Relaxed structures from a DFT study of Ru(CH3CH)Cp(CO)2 adsorbed on Ru(0001)

They can include metastable forms and reference structures, such as a clean host or a free molecule. Learned potentials proposed many of the starting structures, and made any amorphous part.

A slab (C9H9O2Ru101), relaxed in rev-vdW-DF2 with the first 50 atoms held:
121
Lattice="13.5531 0 0 -6.7765 11.7373 0 0 0 25" pbc="T T F"
Ru 0 1.565 6
Ru 2.711 1.565 6
Ru 5.421 1.565 6
Ru 8.132 1.565 6
Ru 10.842 1.565 6
Ru -1.355 3.912 6
Ru 1.355 3.912 6
Ru 4.066 3.912 6
Ru 6.777 3.912 6
Ru 9.487 3.912 6
Ru -2.711 6.26 6
Ru 0 6.26 6
Ru 2.711 6.26 6
Ru 5.421 6.26 6
Ru 8.132 6.26 6
Ru -4.066 8.607 6
Ru -1.355 8.607 6
Ru 1.355 8.607 6
Ru 4.066 8.607 6
Ru 6.776 8.607 6
Ru -5.421 10.955 6
Ru -2.711 10.955 6
Ru 0 10.955 6
Ru 2.711 10.955 6
Ru 5.421 10.955 6
Ru 1.355 0.782 8.138
Ru 4.066 0.782 8.138
Ru 6.777 0.782 8.138
Ru 9.487 0.782 8.138
Ru 12.198 0.782 8.138
Ru 0 3.13 8.138
Ru 2.711 3.13 8.138
Ru 5.421 3.13 8.138
Ru 8.132 3.13 8.138
Ru 10.843 3.13 8.138
Ru -1.355 5.477 8.138
Ru 1.355 5.477 8.138
Ru 4.066 5.477 8.138
Ru 6.777 5.477 8.138
Ru 9.487 5.477 8.138
Ru -2.711 7.825 8.138
Ru 0 7.825 8.138
Ru 2.711 7.825 8.138
Ru 5.421 7.825 8.138
Ru 8.132 7.825 8.138
Ru -4.066 10.172 8.138
Ru -1.355 10.172 8.138
Ru 1.355 10.172 8.138
Ru 4.066 10.172 8.138
Ru 6.777 10.172 8.138
Ru -0.017 1.579 10.267
Ru 2.717 1.571 10.267
Ru 5.423 1.564 10.271
Ru 8.128 1.558 10.268
Ru 10.855 1.584 10.281
Ru -1.341 3.899 10.25
Ru 1.332 3.9 10.299
Ru 4.063 3.912 10.28
Ru 6.764 3.914 10.28
Ru 9.492 3.915 10.276
Ru -2.718 6.256 10.275
Ru 0.005 6.265 10.273
Ru 2.709 6.258 10.278
Ru 5.422 6.261 10.272
Ru 8.127 6.257 10.269
Ru -4.063 8.61 10.276
Ru -1.356 8.609 10.264
Ru 1.353 8.612 10.28
Ru 4.062 8.607 10.277
Ru 6.773 8.605 10.273
Ru -5.419 10.949 10.267
Ru 2.712 10.948 10.266
Ru -2.71 10.952 10.263
Ru 0.001 10.957 10.274
Ru 5.414 10.955 10.267
Ru 1.427 0.743 12.331
Ru 4.095 0.783 12.325
Ru 6.74 0.76 12.33
Ru 2.73 3.146 12.339
Ru 5.395 3.13 12.338
Ru 1.389 5.491 12.338
Ru 4.065 5.476 12.339
Ru 6.764 5.492 12.334
Ru 9.447 5.518 12.326
Ru -2.731 7.841 12.327
Ru 2.708 7.823 12.341
Ru 5.418 7.825 12.337
Ru 8.133 7.819 12.337
Ru 0.014 7.855 12.327
Ru 6.777 10.124 12.322
Ru -4.055 10.151 12.328
Ru -1.354 10.171 12.341
Ru 1.356 10.169 12.337
Ru 4.068 10.161 12.336
Ru 12.18 0.717 12.442
Ru 9.477 0.776 12.371
Ru 8.098 3.134 12.355
Ru -1.362 5.555 12.354
Ru 10.779 3.115 12.498
Ru 0.022 3.15 12.57
C -0.014 1.355 13.837
C -1.321 4.125 13.938
C 9.908 2.163 14.102
H 9.721 1.009 14.22
H 7.828 2.996 14.348
O 0.962 0.774 14.412
O -1.343 5.26 14.489
Ru 11.989 2.327 14.811
C 8.827 2.877 14.898
H 9.125 3.89 15.194
H 8.499 2.3 15.783
H 5.983 11.683 16.415
H 0.881 2.061 16.478
C 12.469 0.98 16.578
C -0.196 2.104 16.614
H 10.24 0.866 16.737
C 11.143 1.472 16.718
C -0.972 3.283 16.801
H -0.593 4.301 16.828
C 11.213 2.905 16.861
H 10.376 3.581 17.004

A slab (C9H9O2Ru101), relaxed in rev-vdW-DF2 with the first 50 atoms held:
121
Lattice="13.5531 0 0 -6.7765 11.7373 0 0 0 25" pbc="T T F"
Ru 0 1.565 6
Ru 2.711 1.565 6
Ru 5.421 1.565 6
Ru 8.132 1.565 6
Ru 10.842 1.565 6
Ru -1.355 3.912 6
Ru 1.355 3.912 6
Ru 4.066 3.912 6
Ru 6.777 3.912 6
Ru 9.487 3.912 6
Ru -2.711 6.26 6
Ru 0 6.26 6
Ru 2.711 6.26 6
Ru 5.421 6.26 6
Ru 8.132 6.26 6
Ru -4.066 8.607 6
Ru -1.355 8.607 6
Ru 1.355 8.607 6
Ru 4.066 8.607 6
Ru 6.776 8.607 6
Ru -5.421 10.955 6
Ru -2.711 10.955 6
Ru 0 10.955 6
Ru 2.711 10.955 6
Ru 5.421 10.955 6
Ru 1.355 0.782 8.138
Ru 4.066 0.782 8.138
Ru 6.777 0.782 8.138
Ru 9.487 0.782 8.138
Ru 12.198 0.782 8.138
Ru 0 3.13 8.138
Ru 2.711 3.13 8.138
Ru 5.421 3.13 8.138
Ru 8.132 3.13 8.138
Ru 10.843 3.13 8.138
Ru -1.355 5.477 8.138
Ru 1.355 5.477 8.138
Ru 4.066 5.477 8.138
Ru 6.777 5.477 8.138
Ru 9.487 5.477 8.138
Ru -2.711 7.825 8.138
Ru 0 7.825 8.138
Ru 2.711 7.825 8.138
Ru 5.421 7.825 8.138
Ru 8.132 7.825 8.138
Ru -4.066 10.172 8.138
Ru -1.355 10.172 8.138
Ru 1.355 10.172 8.138
Ru 4.066 10.172 8.138
Ru 6.777 10.172 8.138
Ru 10.856 1.565 10.247
Ru -0.001 1.566 10.26
Ru 2.708 1.564 10.264
Ru 5.409 1.563 10.283
Ru 8.109 1.581 10.263
Ru -1.352 3.907 10.26
Ru 1.363 3.917 10.254
Ru 4.067 3.913 10.286
Ru 6.765 3.913 10.281
Ru 9.5 3.899 10.3
Ru -2.714 6.253 10.283
Ru -0.005 6.26 10.271
Ru 2.709 6.268 10.278
Ru 5.421 6.263 10.278
Ru 8.128 6.259 10.274
Ru -4.067 8.602 10.274
Ru -1.354 8.609 10.275
Ru 1.349 8.603 10.277
Ru 4.062 8.611 10.277
Ru 6.775 8.602 10.282
Ru -5.423 10.946 10.266
Ru -0.002 10.942 10.272
Ru 2.703 10.94 10.265
Ru -2.714 10.951 10.26
Ru 5.414 10.967 10.28
Ru 9.397 0.701 12.328
Ru 4.056 0.773 12.323
Ru 2.721 3.144 12.343
Ru 5.378 3.141 12.337
Ru -1.365 5.495 12.333
Ru 1.352 5.511 12.325
Ru 4.063 5.487 12.338
Ru 6.754 5.495 12.335
Ru 9.49 5.516 12.337
Ru -2.707 7.823 12.341
Ru -0.016 7.804 12.341
Ru 2.711 7.816 12.338
Ru 5.412 7.828 12.343
Ru 8.13 7.828 12.343
Ru -4.034 10.139 12.33
Ru -1.39 10.148 12.329
Ru 6.79 10.128 12.331
Ru 1.366 0.732 12.39
Ru 6.736 0.765 12.357
Ru 12.176 0.778 12.446
Ru 10.804 3.118 12.417
Ru -0.01 3.151 12.385
Ru 8.106 3.189 12.371
Ru 1.371 10.158 12.373
Ru 4.103 10.16 12.355
C 9.74 2.666 14.121
C 8.606 0.007 14.161
H 6.366 0.621 14.23
H 1.952 10.643 14.397
C 0.494 0.454 14.47
C -0.72 1.317 14.456
C 1.664 1.287 14.509
C -0.21 2.723 14.492
C 1.231 2.682 14.476
O 8.728 3.251 14.544
Ru 10.526 0.901 14.603
C 7.357 0.556 14.83
H 1.856 3.505 14.833
H -6.304 11.166 14.845
H 2.635 0.979 14.899
H -0.77 3.516 14.989
H 7.496 1.565 15.236
H 12.182 1.099 15.414
H 0.24 11.608 15.625
C 9.921 0.844 16.386
O 9.513 0.802 17.471

A slab (C9H9O2Ru101), relaxed in rev-vdW-DF2 with the first 50 atoms held:
121
Lattice="13.5531 0 0 -6.7765 11.7373 0 0 0 25" pbc="T T F"
Ru 0 1.565 6
Ru 2.711 1.565 6
Ru 5.421 1.565 6
Ru 8.132 1.565 6
Ru 10.842 1.565 6
Ru -1.355 3.912 6
Ru 1.355 3.912 6
Ru 4.066 3.912 6
Ru 6.777 3.912 6
Ru 9.487 3.912 6
Ru -2.711 6.26 6
Ru 0 6.26 6
Ru 2.711 6.26 6
Ru 5.421 6.26 6
Ru 8.132 6.26 6
Ru -4.066 8.607 6
Ru -1.355 8.607 6
Ru 1.355 8.607 6
Ru 4.066 8.607 6
Ru 6.776 8.607 6
Ru -5.421 10.955 6
Ru -2.711 10.955 6
Ru 0 10.955 6
Ru 2.711 10.955 6
Ru 5.421 10.955 6
Ru 1.355 0.782 8.138
Ru 4.066 0.782 8.138
Ru 6.777 0.782 8.138
Ru 9.487 0.782 8.138
Ru 12.198 0.782 8.138
Ru 0 3.13 8.138
Ru 2.711 3.13 8.138
Ru 5.421 3.13 8.138
Ru 8.132 3.13 8.138
Ru 10.843 3.13 8.138
Ru -1.355 5.477 8.138
Ru 1.355 5.477 8.138
Ru 4.066 5.477 8.138
Ru 6.777 5.477 8.138
Ru 9.487 5.477 8.138
Ru -2.711 7.825 8.138
Ru 0 7.825 8.138
Ru 2.711 7.825 8.138
Ru 5.421 7.825 8.138
Ru 8.132 7.825 8.138
Ru -4.066 10.172 8.138
Ru -1.355 10.172 8.138
Ru 1.355 10.172 8.138
Ru 4.066 10.172 8.138
Ru 6.777 10.172 8.138
Ru 5.422 6.243 10.25
Ru 4.057 8.622 10.238
Ru 5.414 10.945 10.237
Ru 0.004 1.562 10.278
Ru 2.713 1.558 10.274
Ru 5.421 1.569 10.275
Ru 8.13 1.566 10.278
Ru 10.844 1.57 10.278
Ru -1.352 3.917 10.266
Ru 1.352 3.91 10.273
Ru 4.063 3.913 10.273
Ru 6.785 3.909 10.284
Ru 9.492 3.917 10.278
Ru -2.708 6.257 10.273
Ru -0.001 6.259 10.274
Ru 2.721 6.265 10.277
Ru 8.133 6.261 10.292
Ru -4.058 8.607 10.272
Ru -1.353 8.606 10.273
Ru 1.356 8.606 10.275
Ru 6.771 8.628 10.281
Ru -5.44 10.944 10.289
Ru -2.703 10.954 10.281
Ru -0.001 10.952 10.276
Ru 2.715 10.954 10.278
Ru 1.394 0.809 12.334
Ru 4.074 0.789 12.339
Ru 6.782 0.775 12.34
Ru 9.452 0.802 12.331
Ru 2.708 3.119 12.336
Ru 5.416 3.114 12.333
Ru 8.15 3.115 12.337
Ru 10.837 3.148 12.333
Ru 0.016 3.151 12.33
Ru -1.352 5.48 12.345
Ru 1.362 5.472 12.338
Ru 4.031 5.453 12.324
Ru 9.512 5.465 12.342
Ru -2.681 7.811 12.334
Ru 0.009 7.824 12.339
Ru 2.68 7.824 12.341
Ru -4.023 10.191 12.339
Ru -1.342 10.17 12.343
Ru 1.366 10.173 12.341
Ru 12.211 0.844 12.357
Ru 6.789 5.426 12.364
Ru 5.384 7.797 12.398
Ru 8.201 7.839 12.363
Ru 4.035 10.136 12.442
Ru 6.848 10.109 12.579
C 5.35 10.995 13.803
C 5.89 7.065 14.088
H 8.036 8.153 14.287
C 7.617 9.234 14.296
O 12.15 0.344 14.461
O 6.33 6.095 14.673
Ru 5.499 9.087 14.754
H -4.005 10.098 14.86
C -5.042 10.008 15.249
H -5.419 11.029 15.409
H 2.674 8.617 15.719
C 3.669 8.826 16.105
H 3.762 11.068 16.082
H -4.954 9.496 16.225
C 4.245 10.119 16.3
H 4.544 6.785 16.392
C 4.657 7.864 16.454
C 5.581 9.962 16.792
C 5.842 8.555 16.874
H 6.26 10.769 17.051
H 6.762 8.082 17.21

A slab (C9H9O2Ru101), relaxed in rev-vdW-DF2 with the first 50 atoms held:
121
Lattice="13.5531 0 0 -6.7765 11.7373 0 0 0 25" pbc="T T F"
Ru 0 1.565 6
Ru 2.711 1.565 6
Ru 5.421 1.565 6
Ru 8.132 1.565 6
Ru 10.842 1.565 6
Ru -1.355 3.912 6
Ru 1.355 3.912 6
Ru 4.066 3.912 6
Ru 6.777 3.912 6
Ru 9.487 3.912 6
Ru -2.711 6.26 6
Ru 0 6.26 6
Ru 2.711 6.26 6
Ru 5.421 6.26 6
Ru 8.132 6.26 6
Ru -4.066 8.607 6
Ru -1.355 8.607 6
Ru 1.355 8.607 6
Ru 4.066 8.607 6
Ru 6.776 8.607 6
Ru -5.421 10.955 6
Ru -2.711 10.955 6
Ru 0 10.955 6
Ru 2.711 10.955 6
Ru 5.421 10.955 6
Ru 1.355 0.782 8.138
Ru 4.066 0.782 8.138
Ru 6.777 0.782 8.138
Ru 9.487 0.782 8.138
Ru 12.198 0.782 8.138
Ru 0 3.13 8.138
Ru 2.711 3.13 8.138
Ru 5.421 3.13 8.138
Ru 8.132 3.13 8.138
Ru 10.843 3.13 8.138
Ru -1.355 5.477 8.138
Ru 1.355 5.477 8.138
Ru 4.066 5.477 8.138
Ru 6.777 5.477 8.138
Ru 9.487 5.477 8.138
Ru -2.711 7.825 8.138
Ru 0 7.825 8.138
Ru 2.711 7.825 8.138
Ru 5.421 7.825 8.138
Ru 8.132 7.825 8.138
Ru -4.066 10.172 8.138
Ru -1.355 10.172 8.138
Ru 1.355 10.172 8.138
Ru 4.066 10.172 8.138
Ru 6.777 10.172 8.138
Ru 2.71 6.257 10.24
Ru -1.367 8.614 10.248
Ru -0.004 1.565 10.278
Ru 2.71 1.568 10.272
Ru 5.429 1.565 10.274
Ru 8.135 1.568 10.27
Ru 10.842 1.566 10.276
Ru -1.352 3.91 10.275
Ru 1.357 3.914 10.26
Ru 4.07 3.906 10.273
Ru 6.784 3.913 10.264
Ru 9.488 3.913 10.272
Ru -2.699 6.267 10.272
Ru 0.011 6.274 10.271
Ru 5.423 6.268 10.275
Ru 8.136 6.259 10.27
Ru -4.067 8.612 10.268
Ru 1.353 8.59 10.292
Ru 4.057 8.598 10.279
Ru 6.772 8.61 10.271
Ru -5.424 10.956 10.272
Ru -2.719 10.958 10.274
Ru 0.003 10.951 10.282
Ru 2.71 10.959 10.275
Ru 5.422 10.962 10.286
Ru 1.359 0.786 12.339
Ru 4.068 0.794 12.333
Ru 6.781 0.793 12.337
Ru 9.483 0.811 12.336
Ru 12.206 0.8 12.342
Ru 0.008 3.142 12.336
Ru 2.701 3.095 12.325
Ru 5.443 3.105 12.326
Ru 8.14 3.132 12.343
Ru 10.847 3.138 12.34
Ru -1.356 5.438 12.341
Ru 4.138 5.442 12.347
Ru 6.815 5.483 12.327
Ru 9.5 5.487 12.337
Ru 5.468 7.848 12.332
Ru 8.129 7.823 12.333
Ru -4.102 10.199 12.33
Ru 4.102 10.192 12.343
Ru 6.784 10.17 12.338
Ru 1.348 5.488 12.417
Ru -2.769 7.801 12.389
Ru 1.386 10.19 12.381
Ru -1.367 10.256 12.364
Ru -0.021 7.796 12.488
Ru 2.668 7.883 12.535
C -1.435 8.651 13.737
C 2.841 6.095 13.944
C 2.182 8.989 14.237
H 1.303 9.759 14.257
O 3.827 5.516 14.467
Ru 1.32 7.091 14.66
H 3.868 10.353 14.652
O -1.633 9.036 14.869
C 3.283 9.528 15.135
H 4.001 8.742 15.41
H 0.142 4.52 15.677
H -1.454 6.699 15.704
C 0.414 5.507 16.041
C -0.423 6.659 16.041
H 2.869 9.984 16.053
C 1.69 5.886 16.569
C 0.341 7.757 16.557
H 2.558 5.237 16.655
H -0.025 8.771 16.682
C 1.649 7.267 16.895
H 2.462 7.845 17.325
